Relaxed structures: P63/mmc Ti2AlN(0001) on Fm-3m LaMg3(111)

3 cells of Ti2AlN(0001) on 1 of LaMg3(111), with [01-10] along [10-1]; the film is strained by +2.5% and +2.5% in the plane and −1.2% along its normal. The learned potential PET-MAD placed the film on the substrate, for up to three pairs of terminations. DFT then relaxed up to 6 Å on each side of the interface, with the rest of the substrate held and the rest of the film rigid, and the same atoms of each slab alone.

The interface (6 Al, 3 La, 9 Mg, 6 N and 12 Ti atoms), relaxed in r2SCAN+rVV10:
36
Lattice="5.2818 0 0 -2.6409 4.5742 0 0 0 38.4" pbc="T T F"
Mg 0.001 3.056 7.017
Mg 0.002 0.007 7.582
La 2.642 1.533 8.752
Mg 0.003 3.056 9.974
Mg 0.001 0.001 10.948
Mg 2.641 1.525 12.036
La 0 3.049 13.114
Mg -2.633 4.569 13.904
Mg 2.622 1.532 15.08
La 5.248 0.003 17.049
Mg -0.036 3.045 17.818
Mg 2.604 1.522 18.025
Ti 4.367 1.499 20.306
Ti 1.701 3.034 20.311
Ti -0.937 4.536 20.306
N 0.838 1.494 21.412
N 3.465 3.02 21.409
N 0.83 4.556 21.411
Ti 2.591 4.549 22.548
Ti 2.593 1.499 22.556
Ti -0.051 3.025 22.559
Al 4.353 1.501 24.768
Al 1.712 3.026 24.768
Al -0.929 4.551 24.768
Ti 2.591 1.5 26.954
Ti -0.05 3.025 26.954
Ti 2.591 4.549 26.954
N 0.832 1.5 28.08
N 3.473 3.025 28.08
N 0.832 4.549 28.08
Ti 4.354 1.498 29.229
Ti 1.714 3.022 29.229
Ti -0.927 4.547 29.229
Al 2.603 1.495 31.436
Al -0.037 3.02 31.436
Al 2.603 4.545 31.436

The strained slab of P63/mmc Ti2AlN(0001) alone (6 Al, 6 N and 12 Ti atoms), relaxed in r2SCAN+rVV10:
24
Lattice="5.2818 0 0 -2.6409 4.5742 0 0 0 25.6" pbc="T T F"
Ti 4.349 1.5 7.224
Ti 1.708 3.024 7.224
Ti -0.933 4.549 7.224
N 0.826 1.498 8.319
N 3.467 3.023 8.319
N 0.826 4.548 8.319
Ti 2.587 1.498 9.462
Ti -0.054 3.023 9.462
Ti 2.587 4.547 9.462
Al 4.349 1.501 11.682
Al 1.708 3.026 11.682
Al -0.933 4.551 11.682
Ti 2.587 1.5 13.869
Ti -0.053 3.025 13.869
Ti 2.587 4.55 13.869
N 0.828 1.5 14.995
N 3.469 3.025 14.995
N 0.828 4.549 14.995
Ti 4.351 1.498 16.143
Ti 1.71 3.022 16.143
Ti -0.931 4.547 16.143
Al 2.6 1.495 18.351
Al -0.041 3.02 18.351
Al 2.6 4.545 18.351

The interface (6 Al, 3 La, 9 Mg, 6 N and 12 Ti atoms), relaxed in r2SCAN+rVV10:
36
Lattice="5.2818 0 0 -2.6409 4.5742 0 0 0 38.4" pbc="T T F"
La 0.001 0.008 6.812
Mg 2.645 1.53 7.982
Mg -0.001 3.053 8.919
Mg 0.001 0.002 10.009
La 2.64 1.527 11.133
Mg 0 3.049 12.171
Mg 0 0 13.249
Mg 2.634 1.535 14.313
La 0.008 3.055 15.33
Mg 0.015 0.013 17.791
Mg 2.653 1.539 17.787
Mg 0.014 3.067 18.352
Ti 1.764 0.021 20.56
Ti -0.87 1.526 20.561
Ti 1.787 3.062 20.559
N 3.53 0.005 21.66
N 0.889 1.545 21.66
N -1.738 3.06 21.661
Ti 0.014 0.012 22.802
Ti 2.655 1.537 22.801
Ti 0.015 3.062 22.806
Al 1.776 0.014 25.021
Al -0.865 1.539 25.021
Al 1.776 3.064 25.021
Ti 0.014 0.013 27.207
Ti 2.655 1.537 27.207
Ti 0.014 3.062 27.207
N 3.536 0.013 28.333
N 0.895 1.537 28.333
N -1.745 3.062 28.333
Ti 1.777 0.011 29.481
Ti -0.864 1.535 29.481
Ti 1.777 3.06 29.481
Al 0.026 0.008 31.689
Al 2.667 1.533 31.689
Al 0.026 3.058 31.689

The interface (6 Al, 3 La, 9 Mg, 6 N and 12 Ti atoms), relaxed in r2SCAN+rVV10:
36
Lattice="5.2818 0 0 -2.6409 4.5742 0 0 0 38.4" pbc="T T F"
Mg 2.645 1.53 6.718
Mg 0.006 3.052 7.965
Mg 0.005 0.003 8.244
La 2.643 1.532 9.8
Mg 0.005 3.055 11
Mg 0 0 11.981
Mg 2.641 1.525 13.059
La 0.006 3.051 14.232
Mg 0.005 0.006 15.092
Mg 2.645 1.54 16.268
Mg -0.001 3.073 17.527
La 0.001 0.03 18.285
Ti 2.649 1.592 20.534
Ti 0.007 3.119 20.597
Ti 0.007 0.066 20.724
N 1.792 0.074 21.732
N -0.889 1.61 21.73
N 1.762 3.093 21.735
Ti 3.517 0.074 22.876
Ti 0.899 1.599 22.877
Ti -1.749 3.105 22.876
Al 0.01 0.071 25.092
Al 2.651 1.596 25.092
Al 0.01 3.12 25.092
Ti 3.53 0.07 27.279
Ti 0.889 1.594 27.279
Ti -1.752 3.119 27.279
N 1.77 0.07 28.405
N -0.871 1.594 28.405
N 1.77 3.119 28.405
Ti 0.011 0.067 29.553
Ti 2.652 1.592 29.553
Ti 0.011 3.117 29.553
Al 3.542 0.065 31.76
Al 0.901 1.59 31.76
Al -1.74 3.114 31.76
